Relaxed structures: MnB

Biaxial strain was applied to MnB in the (010) plane. Positive strain is tensile. The atoms and the rest of the lattice relaxed, so that the only stress is the imposed one.

MnB (Cmcm), spin-polarized, relaxed in PBEsol:
{"group": "Cmcm", "cell": {"a": 2.913, "b": 7.531, "c": 2.936}, "sites": [["B", "4c", 0, 0.4307, 0.75], ["Mn", "4c", 0, 0.1423, 0.75]]}

MnB (Cmcm), -1.6% biaxial strain in the (010) plane, spin-polarized, relaxed in PBEsol:
{"group": "Cmcm", "cell": {"a": 2.866, "b": 7.609, "c": 2.889}, "sites": [["B", "4c", 0, 0.4309, 0.75], ["Mn", "4c", 0, 0.1426, 0.75]]}

MnB (Cmcm), -0.8% biaxial strain in the (010) plane, spin-polarized, relaxed in PBEsol:
{"group": "Cmcm", "cell": {"a": 2.889, "b": 7.569, "c": 2.912}, "sites": [["B", "4c", 0, 0.4308, 0.75], ["Mn", "4c", 0, 0.1425, 0.75]]}

MnB (Cmcm), +0.8% biaxial strain in the (010) plane, spin-polarized, relaxed in PBEsol:
{"group": "Cmcm", "cell": {"a": 2.936, "b": 7.497, "c": 2.959}, "sites": [["B", "4c", 0, 0.4307, 0.75], ["Mn", "4c", 0, 0.1421, 0.75]]}

MnB (Cmcm), +1.6% biaxial strain in the (010) plane, spin-polarized, relaxed in PBEsol:
{"group": "Cmcm", "cell": {"a": 2.959, "b": 7.464, "c": 2.983}, "sites": [["B", "4c", 0, 0.4308, 0.75], ["Mn", "4c", 0, 0.142, 0.75]]}

MnB (Cmcm), +1.6% biaxial strain in the (010) plane, other dimensions held, spin-polarized, relaxed in PBEsol:
{"group": "Cmcm", "cell": {"a": 2.959, "b": 7.531, "c": 2.983}, "sites": [["B", "4c", 0, 0.431, 0.75], ["Mn", "4c", 0, 0.142, 0.75]]}
